Relaxed structures: P21/c TaON(11-1) on Pm-3m KHgF3(100)

2 cells of TaON(11-1) on 4 of KHgF3(100), with [101] along [011]; the film is strained by +1.0% and −3.0% in the plane and +1.3% along its normal. The learned potential PET-MAD placed the film on the substrate, for up to three pairs of terminations. DFT then relaxed up to 6 Å on each side of the interface, with the rest of the substrate held and the rest of the film rigid, and the same atoms of each slab alone.

The interface (60 F, 20 Hg, 20 K, 48 N, 48 O and 48 Ta atoms), relaxed in r2SCAN+rVV10:
244
Lattice="4.5102 4.5102 0 -9.0205 9.0205 0 0 0 53.76" pbc="T T F"
F -2.383 2.967 7.282
F 2.127 2.967 7.282
F -6.893 7.477 7.282
F -2.383 7.477 7.282
K -0.119 4.198 7.643
K -4.629 8.708 7.643
K -0.118 8.708 7.643
K -4.629 13.219 7.643
F -0.188 1.912 9.037
F -4.698 6.422 9.037
F -0.188 6.422 9.037
F -4.698 10.932 9.037
Hg 2.063 2.162 9.356
Hg -2.447 6.672 9.356
Hg 2.063 6.672 9.356
Hg -2.447 11.182 9.356
F -2.755 4.448 9.883
F 1.755 4.448 9.883
F -7.265 8.958 9.883
F -2.755 8.958 9.883
F -1.782 2.24 11.528
F -6.292 6.75 11.528
F -1.782 6.75 11.528
F -6.292 11.26 11.528
K -0.283 4.516 11.687
K 4.227 4.516 11.687
K -4.793 9.026 11.687
K -0.283 9.026 11.687
Hg -2.255 2.255 13.755
F 0 2.255 13.755
Hg 2.255 2.255 13.755
F -2.255 4.51 13.755
F 2.255 4.51 13.755
Hg -6.765 6.765 13.755
F -4.51 6.765 13.755
Hg -2.255 6.765 13.755
F 0 6.765 13.755
F -6.765 9.021 13.755
F -2.255 9.021 13.755
F -4.51 11.276 13.755
K 0 0 16.01
F -2.255 2.255 16.01
F 2.255 2.255 16.01
K -4.51 4.51 16.01
K 0 4.51 16.01
F -6.765 6.765 16.01
F -2.255 6.765 16.01
K -4.51 9.021 16.01
Hg -2.255 2.255 18.265
F 0 2.255 18.265
Hg 2.255 2.255 18.265
F -2.255 4.51 18.265
F 2.255 4.51 18.265
Hg -6.765 6.765 18.265
F -4.51 6.765 18.265
Hg -2.255 6.765 18.265
F 0 6.765 18.265
F -6.765 9.021 18.265
F -2.255 9.021 18.265
F -4.51 11.276 18.265
K 0 0 20.52
F -2.255 2.255 20.52
F 2.255 2.255 20.52
K -4.51 4.51 20.52
K 0 4.51 20.52
F -6.765 6.765 20.52
F -2.255 6.765 20.52
K -4.51 9.021 20.52
Hg -2.255 2.255 22.775
F 0 2.255 22.775
Hg 2.255 2.255 22.775
F -2.255 4.51 22.775
F 2.255 4.51 22.775
Hg -6.765 6.765 22.775
F -4.51 6.765 22.775
Hg -2.255 6.765 22.775
F 0 6.765 22.775
F -6.765 9.021 22.775
F -2.255 9.021 22.775
F -4.51 11.276 22.775
K -4.554 9.076 24.437
K 0.081 0.17 24.528
F -3.113 11.396 24.918
F -1.792 6.738 25.018
F -6.666 10.5 24.981
K -0.387 4.509 25.186
F -2.259 2.511 25.27
K 0.07 8.647 25.441
F 2.377 4.16 25.636
F -4.528 6.841 25.604
Hg -2.837 11.484 26.942
Hg -3.037 7.237 27.031
Hg -6.487 11.448 27.04
Hg 2.084 5.964 27.196
F 0.196 3.02 27.34
F -1.543 9.503 27.28
F -0.27 6.674 27.628
F -7.146 9.246 27.575
F -2.683 3.764 27.895
F -4.763 10.047 27.889
O 2.098 4.297 28.558
O -4.746 6.541 28.694
N -2.337 7.818 28.896
N -2.96 11.455 29.006
N -0.031 1.148 29.051
N -0.695 4.664 29.256
Ta 0.514 3.089 29.412
Ta -1.559 9.755 29.355
O -6.709 10.875 29.497
Ta -0.807 6.587 29.651
O -0.04 8.553 29.688
Ta -7.571 8.942 29.659
Ta -2.478 3.912 29.921
O 1.289 6.452 29.868
Ta -4.706 10.629 29.908
O -5.551 8.722 29.976
Ta 2.927 5.255 30.215
Ta -3.924 7.499 30.198
N -2.615 5.845 30.45
N -4.778 12.562 30.438
N -3.195 9.427 30.641
N -1.007 2.678 30.725
O 1.425 3.916 31.008
O -5.402 6.207 31.038
O -0.764 6.963 31.662
O -7.55 9.288 31.655
N -2.916 3.84 32.019
N -5.156 10.596 31.995
N 3.193 5.157 32.266
N -3.592 7.428 32.271
Ta -2.277 5.742 32.507
Ta -4.522 12.506 32.508
Ta -1.409 2.609 32.804
O -0.633 4.553 32.755
Ta -3.657 9.376 32.795
O -2.891 11.33 32.76
Ta 1.397 4.345 32.998
Ta -5.367 6.609 33.003
O 0.626 2.402 33.07
O -1.629 9.16 33.057
Ta 0.013 7.991 33.274
Ta -6.742 10.248 33.272
N 1.313 6.305 33.536
N -5.456 8.575 33.539
N 2.915 3.13 33.77
N -3.859 5.393 33.778
O -1.468 6.725 34.101
O -8.233 8.98 34.101
O -1.403 2.972 34.787
O -3.658 9.738 34.787
N 0.967 4.312 35.12
N -5.798 6.567 35.12
N 0.304 7.921 35.349
N -6.461 10.176 35.349
Ta 1.605 6.223 35.605
Ta -5.16 8.478 35.605
O 3.242 5.045 35.844
O -3.523 7.3 35.844
Ta 2.466 3.105 35.898
Ta -4.299 5.36 35.898
O -2.262 5.166 36.147
Ta -1.483 7.106 36.092
Ta -8.249 9.361 36.092
O -4.517 11.931 36.147
Ta -0.626 3.989 36.385
Ta -2.881 10.755 36.385
N 0.679 2.289 36.642
N -1.576 9.055 36.642
N 0.014 5.9 36.873
N -6.752 8.155 36.873
O -2.122 2.723 37.205
O -4.377 9.489 37.205
O 2.453 3.481 37.891
O -4.312 5.736 37.891
N -1.942 7.075 38.223
N -8.708 9.331 38.223
N -0.35 3.919 38.453
N -2.605 10.684 38.453
Ta 0.951 2.221 38.709
Ta -1.304 8.986 38.709
O 0.333 7.809 38.948
O -6.432 10.064 38.948
Ta -0.443 5.869 39.001
Ta -7.209 8.124 39.001
Ta -2.138 3.105 39.196
Ta -4.393 9.87 39.196
O 1.594 5.675 39.251
O -5.171 7.93 39.251
Ta 3.23 4.498 39.488
Ta -3.535 6.753 39.488
N -2.231 5.053 39.745
N -4.486 11.818 39.745
N -0.641 1.899 39.976
N -2.896 8.664 39.976
O 1.734 3.232 40.308
O -5.032 5.487 40.308
O -0.456 6.245 40.994
O -7.222 8.5 40.994
N -2.571 3.071 41.318
N -4.827 9.836 41.318
N 3.529 4.413 41.554
N -3.236 6.669 41.554
Ta -1.94 4.974 41.806
Ta -4.195 11.739 41.806
O -0.297 3.823 42.015
O -2.552 10.588 42.015
Ta -1.058 1.855 42.101
Ta -3.313 8.62 42.101
Ta 1.731 3.631 42.314
Ta -5.035 5.886 42.314
O 0.961 1.658 42.359
O -1.294 8.423 42.359
Ta 0.362 7.21 42.575
Ta -6.403 9.465 42.575
N 1.677 5.568 42.867
N -5.088 7.823 42.867
N -3.525 4.616 43.063
N -5.78 11.382 43.063
O -1.181 5.987 43.453
O -7.946 8.242 43.453
O -1.075 2.339 44.062
O -3.33 9.105 44.062
N 1.32 3.553 44.381
N -5.446 5.808 44.381
N 0.644 7.139 44.628
N -6.122 9.394 44.628
Ta 1.892 5.497 45.047
Ta -4.874 7.752 45.047
Ta -3.97 4.583 45.095
Ta -6.226 11.348 45.095
O 3.549 4.271 45.334
O -3.217 6.526 45.334
Ta -1.127 6.351 45.409
Ta -7.892 8.606 45.409
Ta -0.264 3.07 45.673
O -2.056 4.479 45.668
Ta -2.519 9.835 45.673
O -4.311 11.244 45.668
N 1.134 1.583 46.09
N 0.246 5.065 46.139
N -6.519 7.32 46.139
N -1.121 8.348 46.09
O -1.662 1.981 46.449
O -3.917 8.746 46.449

The strained slab of P21/c TaON(11-1) alone (48 N, 48 O and 48 Ta atoms), relaxed in r2SCAN+rVV10:
144
Lattice="4.5102 4.5102 0 -9.0205 9.0205 0 0 0 32" pbc="T T F"
O 1.979 4.24 7.099
O -4.786 6.495 7.099
N 0.082 1.139 7.389
N -2.174 7.904 7.389
N -0.808 4.608 7.48
N -3.063 11.373 7.48
O 0.143 8.478 7.841
O -6.622 10.733 7.841
Ta 0.58 3.116 7.887
Ta -1.675 9.882 7.887
Ta -0.795 6.622 8.15
Ta -7.56 8.877 8.15
O 1.266 6.428 8.287
O -5.499 8.683 8.287
Ta -2.487 3.874 8.461
Ta 2.937 5.189 8.498
Ta -3.828 7.444 8.499
Ta -4.743 10.639 8.461
N -2.57 5.836 8.912
N -4.825 12.602 8.912
N -0.99 2.631 9.157
N -3.245 9.397 9.157
O 1.42 3.843 9.493
O -5.346 6.098 9.493
O -0.755 7.012 10.099
O -7.52 9.267 10.099
N -2.909 3.85 10.471
N -5.164 10.615 10.471
N 3.163 5.144 10.693
N -3.602 7.399 10.693
Ta -2.289 5.767 10.969
Ta -4.545 12.532 10.969
Ta -1.396 2.577 11.222
O -0.626 4.557 11.171
Ta -3.651 9.343 11.222
O -2.881 11.323 11.171
O 0.624 2.385 11.544
Ta 1.39 4.355 11.455
Ta -5.376 6.61 11.455
O -1.631 9.15 11.544
Ta 0.022 8.001 11.745
Ta -6.744 10.256 11.745
N 1.308 6.316 11.985
N -5.457 8.571 11.985
N 2.914 3.137 12.238
N -3.852 5.392 12.238
O -1.465 6.728 12.553
O -8.231 8.983 12.553
O -1.4 2.975 13.239
O -3.655 9.741 13.239
N 0.97 4.315 13.572
N -5.796 6.57 13.572
N 0.307 7.924 13.801
N -6.458 10.179 13.801
Ta 1.608 6.226 14.057
Ta -5.158 8.481 14.057
Ta 2.469 3.108 14.35
O 3.245 5.048 14.296
Ta -4.297 5.363 14.35
O -3.52 7.303 14.296
Ta -1.481 7.109 14.544
Ta -8.246 9.364 14.544
O -2.259 5.169 14.599
O -4.514 11.935 14.599
Ta -0.623 3.993 14.837
Ta -2.878 10.758 14.837
N 0.682 2.292 15.094
N -1.573 9.058 15.094
N 0.016 5.904 15.324
N -6.749 8.159 15.324
O -2.12 2.727 15.656
O -4.375 9.492 15.656
O 2.456 3.484 16.342
O -4.31 5.739 16.342
N -1.94 7.079 16.675
N -8.705 9.334 16.675
N -0.347 3.922 16.904
N -2.603 10.688 16.904
Ta 0.953 2.224 17.16
Ta -1.302 8.989 17.16
O 0.335 7.812 17.399
O -6.43 10.067 17.399
Ta -0.441 5.872 17.453
Ta -7.206 8.127 17.453
Ta -2.135 3.108 17.647
Ta -4.39 9.873 17.647
O 1.597 5.678 17.702
O -5.168 7.933 17.702
Ta 3.233 4.501 17.94
Ta -3.533 6.756 17.94
N -2.228 5.056 18.197
N -4.483 11.821 18.197
N -0.638 1.902 18.428
N -2.893 8.667 18.428
O 1.736 3.235 18.76
O -5.029 5.49 18.76
O -0.454 6.248 19.446
O -7.219 8.503 19.446
N -2.569 3.074 19.769
N -4.824 9.84 19.769
N 3.532 4.417 20.006
N -3.233 6.672 20.006
Ta -1.937 4.977 20.257
Ta -4.192 11.743 20.257
O -0.294 3.826 20.467
O -2.549 10.591 20.467
Ta -1.055 1.858 20.553
Ta -3.31 8.623 20.553
O 0.963 1.661 20.811
Ta 1.733 3.634 20.766
Ta -5.032 5.889 20.766
O -1.292 8.426 20.811
Ta 0.365 7.213 21.026
Ta -6.401 9.469 21.026
N 1.68 5.571 21.319
N -5.085 7.826 21.319
N -3.523 4.619 21.514
N -5.778 11.385 21.514
O -1.178 5.99 21.905
O -7.944 8.245 21.905
O -1.072 2.342 22.514
O -3.327 9.108 22.514
N 1.322 3.556 22.832
N -5.443 5.811 22.832
N 0.646 7.142 23.079
N -6.119 9.397 23.079
Ta -3.968 4.586 23.547
Ta 1.894 5.5 23.498
Ta -4.871 7.755 23.498
Ta -6.223 11.352 23.547
O 3.551 4.274 23.785
O -3.214 6.53 23.785
Ta -1.124 6.354 23.861
Ta -7.889 8.609 23.861
Ta -0.261 3.073 24.125
O -2.053 4.482 24.12
Ta -2.517 9.838 24.125
O -4.308 11.248 24.12
N 1.137 1.586 24.542
N -1.118 8.351 24.542
N 0.249 5.068 24.591
N -6.516 7.323 24.591
O -1.659 1.984 24.9
O -3.914 8.749 24.9

The interface (60 F, 20 Hg, 20 K, 48 N, 48 O and 48 Ta atoms), relaxed in r2SCAN+rVV10:
244
Lattice="4.5102 4.5102 0 -9.0205 9.0205 0 0 0 53.76" pbc="T T F"
Hg 2.244 2.246 7.226
Hg -2.267 6.756 7.226
Hg 2.244 6.756 7.226
Hg -2.267 11.267 7.226
F -2.27 4.5 7.333
F 2.241 4.5 7.333
F -6.78 9.01 7.333
F -2.27 9.01 7.333
F -0.011 2.241 7.356
F -4.521 6.752 7.356
F -0.011 6.752 7.356
F -4.521 11.262 7.356
K -0.006 4.496 9.379
K -4.516 9.007 9.379
K -0.006 9.007 9.379
K -4.516 13.517 9.379
F -2.257 6.761 9.504
F 2.253 6.761 9.504
F -6.768 11.271 9.504
F -2.257 11.271 9.504
Hg -2.255 2.255 11.749
F 0 2.255 11.749
Hg 2.255 2.255 11.749
F -2.255 4.51 11.749
F 2.255 4.51 11.749
Hg -6.765 6.765 11.749
F -4.51 6.765 11.749
Hg -2.255 6.765 11.749
F 0 6.765 11.749
F -6.765 9.021 11.749
F -2.255 9.021 11.749
F -4.51 11.276 11.749
K 0 0 14.004
F -2.255 2.255 14.004
F 2.255 2.255 14.004
K -4.51 4.51 14.004
K 0 4.51 14.004
F -6.765 6.765 14.004
F -2.255 6.765 14.004
K -4.51 9.021 14.004
Hg -2.255 2.255 16.259
F 0 2.255 16.259
Hg 2.255 2.255 16.259
F -2.255 4.51 16.259
F 2.255 4.51 16.259
Hg -6.765 6.765 16.259
F -4.51 6.765 16.259
Hg -2.255 6.765 16.259
F 0 6.765 16.259
F -6.765 9.021 16.259
F -2.255 9.021 16.259
F -4.51 11.276 16.259
K 0 0 18.514
F -2.255 2.255 18.514
F 2.255 2.255 18.514
K -4.51 4.51 18.514
K 0 4.51 18.514
F -6.765 6.765 18.514
F -2.255 6.765 18.514
K -4.51 9.021 18.514
Hg -2.255 2.255 20.769
F 0 2.255 20.769
Hg 2.255 2.255 20.769
F -2.255 4.51 20.769
F 2.255 4.51 20.769
Hg -6.765 6.765 20.769
F -4.51 6.765 20.769
Hg -2.255 6.765 20.769
F 0 6.765 20.769
F -6.765 9.021 20.769
F -2.255 9.021 20.769
F -4.51 11.276 20.769
K -4.442 8.801 22.603
K 0.097 4.581 22.72
K -4.485 4.755 22.814
K -0.062 0.344 22.895
F 1.791 2.471 23.016
F -6.271 6.782 22.981
F -2.597 6.903 23.049
F 2.189 6.331 23.054
F -2.162 4.433 24.22
F -4.758 10.811 24.288
F -7.085 8.778 24.97
F -2.468 8.986 25.007
Hg -2.577 11.122 25.132
F 0.148 2.39 25.226
F -0.13 6.646 25.241
Hg -6.624 11.378 25.243
Hg -2.226 2.475 25.298
F 2.634 4.718 25.364
F -4.616 6.288 25.363
Hg -2.384 6.433 25.375
K -4.837 8.724 26.287
K 0.43 4.498 26.707
K -0.445 8.683 26.801
K -8.727 9.294 26.821
F -2.25 4.231 26.939
F -4.458 11.138 27.031
F -2.783 7.813 27.432
F 1.699 2.354 27.618
O -0.714 5.631 28.52
O -7.28 7.88 28.46
N 1.886 6.865 28.75
N -3.539 5.807 28.882
N -4.774 9.189 28.855
N 3.44 3.794 28.955
O -0.308 3.042 29.236
Ta -2.108 4.36 29.204
O -2.451 9.828 29.201
Ta -4.238 11.184 29.169
Ta -3.401 7.874 29.45
Ta -1.172 1.184 29.646
Ta 1.7 2.92 29.712
O 0.885 0.979 29.774
O -1.367 7.746 29.765
Ta -5.143 5.169 29.953
Ta 0.278 6.467 29.973
Ta -6.432 8.785 29.964
N 1.539 4.844 30.313
N -5.168 7.138 30.329
N -5.844 10.75 30.477
N -3.582 3.879 30.573
O -3.431 11.926 30.836
O -1.246 5.153 30.862
O -3.362 8.317 31.49
O -1.17 1.544 31.55
N 1.222 2.865 31.838
N -0.995 9.654 31.926
N 0.534 6.417 32.115
N -6.214 8.727 32.093
Ta 1.834 4.766 32.375
Ta -4.886 7.079 32.371
O 3.516 3.598 32.57
O -3.25 5.848 32.577
Ta 0.504 8.367 32.649
Ta -6.284 10.667 32.617
Ta -1.245 5.636 32.839
Ta -3.481 12.412 32.829
O -4.255 10.46 32.915
O -1.999 3.675 32.956
Ta -0.335 2.518 33.15
Ta -2.61 9.291 33.133
N -1.316 7.599 33.386
N -8.076 9.86 33.387
N 0.286 4.419 33.641
N -6.483 6.698 33.62
O 2.675 5.763 33.952
O -4.09 8.018 33.952
O -4.025 4.266 34.638
O -6.28 11.031 34.638
N -1.655 5.605 34.971
N -3.91 12.37 34.971
N -0.063 2.449 35.2
N -2.318 9.214 35.2
Ta -1.017 7.516 35.456
Ta -7.782 9.771 35.456
Ta -0.156 4.398 35.749
O 0.62 6.338 35.695
O -6.145 8.593 35.695
Ta -2.411 11.164 35.749
Ta 2.66 6.144 35.943
Ta -4.106 8.399 35.943
O 1.882 4.204 35.998
O -4.884 6.459 35.998
Ta -3.248 5.283 36.236
Ta -5.503 12.048 36.236
N -1.943 3.582 36.493
N -4.198 10.348 36.493
N -0.353 0.428 36.724
N -2.608 7.194 36.724
O -0.234 8.527 37.056
O -7 10.782 37.056
O -0.169 4.774 37.742
O -6.934 7.029 37.742
N 2.201 6.114 38.074
N -4.564 8.369 38.074
N -2.972 5.212 38.303
N -5.227 11.978 38.303
Ta -1.671 3.514 38.56
Ta -3.926 10.28 38.56
O -0.034 2.337 38.798
O -2.289 9.102 38.798
Ta 3.7 4.907 38.852
Ta -3.065 7.162 38.852
Ta 2.006 2.143 39.046
Ta -0.25 8.908 39.046
O -1.028 6.968 39.101
O -7.793 9.223 39.101
Ta 0.608 5.791 39.339
Ta -6.157 8.046 39.339
N 1.913 4.091 39.596
N -4.853 6.346 39.596
N 1.247 7.702 39.827
N -5.518 9.957 39.827
O -0.888 4.525 40.159
O -3.144 11.291 40.159
O 3.687 5.283 40.845
O -3.078 7.538 40.845
N 1.572 2.109 41.168
N -0.683 8.874 41.168
N 0.907 5.707 41.405
N -5.858 7.962 41.405
Ta 2.204 4.012 41.657
Ta -4.562 6.267 41.657
O -2.919 5.116 41.866
O -5.174 11.881 41.866
Ta 0.831 7.658 41.952
Ta -5.935 9.914 41.952
O -1.661 2.951 42.21
Ta -0.891 4.924 42.165
O -3.916 9.716 42.21
Ta -3.146 11.689 42.165
Ta -0.005 1.738 42.425
Ta -2.26 8.504 42.425
N -0.945 6.861 42.718
N -7.71 9.116 42.718
N 0.618 3.654 42.913
N -1.637 10.42 42.913
O 2.962 5.025 43.304
O -3.803 7.28 43.304
O 0.814 8.143 43.913
O -5.952 10.398 43.913
N -1.303 4.846 44.231
N -3.558 11.611 44.231
N 0.277 1.667 44.479
N -1.978 8.432 44.479
Ta 0.173 3.621 44.946
Ta -0.731 6.79 44.897
Ta -7.496 9.045 44.897
Ta -2.082 10.386 44.946
O 0.926 5.564 45.184
O -5.839 7.82 45.184
Ta 3.016 5.389 45.26
Ta -3.749 7.644 45.26
O 2.088 3.517 45.519
Ta -2.886 4.363 45.524
O -4.678 5.772 45.519
Ta -5.141 11.128 45.524
N -1.488 2.876 45.941
N -3.743 9.642 45.941
N -2.376 6.358 45.99
N -4.631 13.123 45.99
O 0.226 7.784 46.299
O -6.539 10.04 46.299
